Relaxed structures from a DFT study of COH adsorbed on Al-terminated γ-TiAl(110)

They can include metastable forms and reference structures, such as a clean host or a free molecule. Learned potentials proposed many of the starting structures, and made any amorphous part.

A slab (Al48CHOTi36), relaxed in rev-vdW-DF2 with the first 48 atoms held:
87
Lattice="12.1905 0 0 -4.0635 11.2331 0 0 0 25" pbc="T T F"
Al 0 1.404 6
Al 4.064 1.404 6
Al 8.127 1.404 6
Al 0 4.212 6
Al 4.064 4.212 6
Al 8.127 4.212 6
Al 0 7.021 6
Al 4.064 7.021 6
Al 8.127 7.021 6
Al 0 9.829 6
Al 4.064 9.829 6
Al 8.127 9.829 6
Ti 2.032 0 7.404
Ti 6.095 0 7.404
Ti 10.159 0 7.404
Ti 2.032 2.808 7.404
Ti 6.095 2.808 7.404
Ti 10.159 2.808 7.404
Ti -2.032 5.617 7.404
Ti 2.032 5.617 7.404
Ti 6.095 5.617 7.404
Ti -2.032 8.425 7.404
Ti 2.032 8.425 7.404
Ti 6.095 8.425 7.404
Al 0 1.404 8.808
Al 4.064 1.404 8.808
Al 8.127 1.404 8.808
Al 0 4.212 8.808
Al 4.064 4.212 8.808
Al 8.127 4.212 8.808
Al 0 7.021 8.808
Al 4.064 7.021 8.808
Al 8.127 7.021 8.808
Al 0 9.829 8.808
Al 4.064 9.829 8.808
Al 8.127 9.829 8.808
Ti 2.032 0 10.212
Ti 6.095 0 10.212
Ti 10.159 0 10.212
Ti 2.032 2.808 10.212
Ti 6.095 2.808 10.212
Ti 10.159 2.808 10.212
Ti -2.032 5.617 10.212
Ti 2.032 5.617 10.212
Ti 6.095 5.617 10.212
Ti -2.032 8.425 10.212
Ti 2.032 8.425 10.212
Ti 6.095 8.425 10.212
Al 0.013 1.401 11.619
Al 4.059 1.407 11.648
Al 0.007 4.217 11.625
Al 4.057 4.205 11.638
Al 8.127 4.214 11.639
Al 0.003 7.022 11.625
Al 4.061 7.03 11.633
Al 8.127 7.011 11.637
Al -0.004 9.845 11.635
Al 4.064 9.831 11.635
Al 8.131 9.819 11.628
Al 8.131 1.409 11.653
Ti -2.005 5.608 13.045
Ti 2.036 5.62 13.028
Ti -2.014 8.422 13.028
Ti 2.004 8.448 13.039
Ti 1.992 0.008 13.068
Ti 6.096 0.012 13.077
Ti 1.991 2.803 13.068
Ti 6.091 2.814 13.082
Ti 10.203 2.805 13.101
Ti 6.057 5.609 13.053
Ti 6.1 8.425 13.059
Ti 6.122 11.228 13.085
Al 8.104 4.247 14.348
Al 4.037 1.408 14.372
Al 8.1 1.414 14.439
Al 0.033 4.25 14.362
Al 4.038 4.207 14.363
Al 0.008 7.029 14.363
Al 4.047 7.031 14.363
Al 8.146 7.009 14.357
Al -0.015 9.845 14.359
Al 4.03 9.807 14.35
Al 8.164 9.782 14.351
Al 0.07 1.415 14.52
C 10.156 1.424 14.616
O 10.839 1.391 15.976
H 10.709 0.484 16.336

A slab (Al48CHOTi36), relaxed in rev-vdW-DF2 with the first 48 atoms held:
87
Lattice="12.1905 0 0 -4.0635 11.2331 0 0 0 25" pbc="T T F"
Al 0 1.404 6
Al 4.064 1.404 6
Al 8.127 1.404 6
Al 0 4.212 6
Al 4.064 4.212 6
Al 8.127 4.212 6
Al 0 7.021 6
Al 4.064 7.021 6
Al 8.127 7.021 6
Al 0 9.829 6
Al 4.064 9.829 6
Al 8.127 9.829 6
Ti 2.032 0 7.404
Ti 6.095 0 7.404
Ti 10.159 0 7.404
Ti 2.032 2.808 7.404
Ti 6.095 2.808 7.404
Ti 10.159 2.808 7.404
Ti -2.032 5.617 7.404
Ti 2.032 5.617 7.404
Ti 6.095 5.617 7.404
Ti -2.032 8.425 7.404
Ti 2.032 8.425 7.404
Ti 6.095 8.425 7.404
Al 0 1.404 8.808
Al 4.064 1.404 8.808
Al 8.127 1.404 8.808
Al 0 4.212 8.808
Al 4.064 4.212 8.808
Al 8.127 4.212 8.808
Al 0 7.021 8.808
Al 4.064 7.021 8.808
Al 8.127 7.021 8.808
Al 0 9.829 8.808
Al 4.064 9.829 8.808
Al 8.127 9.829 8.808
Ti 2.032 0 10.212
Ti 6.095 0 10.212
Ti 10.159 0 10.212
Ti 2.032 2.808 10.212
Ti 6.095 2.808 10.212
Ti 10.159 2.808 10.212
Ti -2.032 5.617 10.212
Ti 2.032 5.617 10.212
Ti 6.095 5.617 10.212
Ti -2.032 8.425 10.212
Ti 2.032 8.425 10.212
Ti 6.095 8.425 10.212
Al -0.007 1.399 11.625
Al 4.064 1.404 11.639
Al 8.133 1.412 11.638
Al -0.013 4.215 11.619
Al 8.132 4.21 11.647
Al -0.003 7.032 11.628
Al 4.063 7.019 11.635
Al 8.131 7.004 11.635
Al 0 9.839 11.637
Al 4.066 9.82 11.633
Al 8.124 9.827 11.625
Al 4.06 4.208 11.653
Ti 2.005 0.009 13.045
Ti -2.048 8.428 13.028
Ti 6.123 8.402 13.039
Ti 6.092 11.23 13.027
Ti 6.133 0.009 13.054
Ti 1.986 2.813 13.102
Ti 6.101 2.803 13.082
Ti 10.2 2.813 13.067
Ti -1.99 5.609 13.068
Ti 2.005 5.623 13.084
Ti 6.095 5.605 13.078
Ti 2.026 8.425 13.058
Al 4.087 1.371 14.348
Al 4.097 7.043 14.35
Al -0.034 1.367 14.363
Al 8.153 1.409 14.363
Al 4.091 4.203 14.439
Al 8.156 4.209 14.372
Al 8.143 7.005 14.359
Al -0.037 7.068 14.35
Al -0.019 9.842 14.357
Al 4.08 9.819 14.362
Al 8.12 9.821 14.363
Al -0.071 4.202 14.521
C 2.034 4.194 14.616
O 1.352 4.226 15.976
H 1.483 5.134 16.337

A slab (Al48CHOTi36), relaxed in rev-vdW-DF2 with the first 48 atoms held:
87
Lattice="12.1905 0 0 -4.0635 11.2331 0 0 0 25" pbc="T T F"
Al 0 1.404 6
Al 4.064 1.404 6
Al 8.127 1.404 6
Al 0 4.212 6
Al 4.064 4.212 6
Al 8.127 4.212 6
Al 0 7.021 6
Al 4.064 7.021 6
Al 8.127 7.021 6
Al 0 9.829 6
Al 4.064 9.829 6
Al 8.127 9.829 6
Ti 2.032 0 7.404
Ti 6.095 0 7.404
Ti 10.159 0 7.404
Ti 2.032 2.808 7.404
Ti 6.095 2.808 7.404
Ti 10.159 2.808 7.404
Ti -2.032 5.617 7.404
Ti 2.032 5.617 7.404
Ti 6.095 5.617 7.404
Ti -2.032 8.425 7.404
Ti 2.032 8.425 7.404
Ti 6.095 8.425 7.404
Al 0 1.404 8.808
Al 4.064 1.404 8.808
Al 8.127 1.404 8.808
Al 0 4.212 8.808
Al 4.064 4.212 8.808
Al 8.127 4.212 8.808
Al 0 7.021 8.808
Al 4.064 7.021 8.808
Al 8.127 7.021 8.808
Al 0 9.829 8.808
Al 4.064 9.829 8.808
Al 8.127 9.829 8.808
Ti 2.032 0 10.212
Ti 6.095 0 10.212
Ti 10.159 0 10.212
Ti 2.032 2.808 10.212
Ti 6.095 2.808 10.212
Ti 10.159 2.808 10.212
Ti -2.032 5.617 10.212
Ti 2.032 5.617 10.212
Ti 6.095 5.617 10.212
Ti -2.032 8.425 10.212
Ti 2.032 8.425 10.212
Ti 6.095 8.425 10.212
Al 0.006 1.417 11.635
Al 4.057 1.401 11.626
Al 8.129 1.402 11.636
Al 0.006 4.215 11.647
Al 4.05 4.214 11.618
Al 0.005 7.009 11.637
Al 4.058 7.035 11.628
Al 8.124 7.016 11.638
Al -0.003 9.828 11.627
Al 4.065 9.84 11.638
Al 8.128 9.82 11.63
Al 8.123 4.214 11.653
Ti 2.018 -0.001 13.023
Ti 10.205 0.012 13.048
Ti -2.011 8.402 13.039
Ti 2.021 8.435 13.035
Ti 6.071 0.009 13.054
Ti 2.07 2.823 13.068
Ti 6.068 2.805 13.083
Ti 10.161 2.813 13.077
Ti -2.028 5.613 13.082
Ti 2.076 5.619 13.068
Ti 6.047 5.615 13.101
Ti 6.09 8.425 13.051
Al 8.161 1.374 14.346
Al 0.024 1.417 14.362
Al 4.019 1.368 14.351
Al 0.028 4.216 14.372
Al 8.152 4.215 14.439
Al 0.017 7.013 14.361
Al 8.151 7.044 14.35
Al 4.037 7.072 14.362
Al -0.015 9.825 14.363
Al 4.059 9.846 14.356
Al 8.136 9.82 14.362
Al 3.992 4.23 14.522
C 6.096 4.233 14.615
O 5.412 4.2 15.976
H 5.541 3.292 16.335

A slab (Al48CHOTi36), relaxed in rev-vdW-DF2 with the first 48 atoms held:
87
Lattice="12.1905 0 0 -4.0635 11.2331 0 0 0 25" pbc="T T F"
Al 0 1.404 6
Al 4.064 1.404 6
Al 8.127 1.404 6
Al 0 4.212 6
Al 4.064 4.212 6
Al 8.127 4.212 6
Al 0 7.021 6
Al 4.064 7.021 6
Al 8.127 7.021 6
Al 0 9.829 6
Al 4.064 9.829 6
Al 8.127 9.829 6
Ti 2.032 0 7.404
Ti 6.095 0 7.404
Ti 10.159 0 7.404
Ti 2.032 2.808 7.404
Ti 6.095 2.808 7.404
Ti 10.159 2.808 7.404
Ti -2.032 5.617 7.404
Ti 2.032 5.617 7.404
Ti 6.095 5.617 7.404
Ti -2.032 8.425 7.404
Ti 2.032 8.425 7.404
Ti 6.095 8.425 7.404
Al 0 1.404 8.808
Al 4.064 1.404 8.808
Al 8.127 1.404 8.808
Al 0 4.212 8.808
Al 4.064 4.212 8.808
Al 8.127 4.212 8.808
Al 0 7.021 8.808
Al 4.064 7.021 8.808
Al 8.127 7.021 8.808
Al 0 9.829 8.808
Al 4.064 9.829 8.808
Al 8.127 9.829 8.808
Ti 2.032 0 10.212
Ti 6.095 0 10.212
Ti 10.159 0 10.212
Ti 2.032 2.808 10.212
Ti 6.095 2.808 10.212
Ti 10.159 2.808 10.212
Ti -2.032 5.617 10.212
Ti 2.032 5.617 10.212
Ti 6.095 5.617 10.212
Ti -2.032 8.425 10.212
Ti 2.032 8.425 10.212
Ti 6.095 8.425 10.212
Al 0 1.408 11.629
Al 4.064 1.407 11.636
Al 8.129 1.403 11.636
Al 0.001 4.215 11.635
Al 4.056 4.213 11.633
Al 8.134 4.212 11.633
Al 0.001 7.02 11.633
Al 4.064 7.021 11.638
Al 8.124 7.016 11.638
Al 0 9.837 11.633
Al 4.065 9.829 11.639
Al 8.126 9.819 11.631
Ti 2.013 0.007 13.037
Ti 10.18 -0.001 13.039
Ti -2.022 8.417 13.04
Ti 2.019 8.429 13.046
Ti 6.095 0.018 13.059
Ti 2.021 2.811 13.054
Ti 6.096 2.822 13.121
Ti 10.168 2.808 13.052
Ti -2.026 5.62 13.057
Ti 2.028 5.625 13.057
Ti 6.093 5.584 13.149
Ti 6.097 8.404 13.051
Al 0 1.407 14.362
Al 4.022 1.388 14.355
Al 8.17 1.382 14.355
Al 0 4.216 14.366
Al 3.989 4.218 14.403
Al 8.2 4.215 14.403
Al -0.001 7.023 14.362
Al 4.031 7.046 14.362
Al 8.159 7.038 14.361
Al -0.01 9.84 14.365
Al 4.072 9.831 14.365
Al 8.128 9.819 14.364
C 6.094 4.226 14.705
O 6.094 4.184 16.139
H 6.095 3.238 16.4
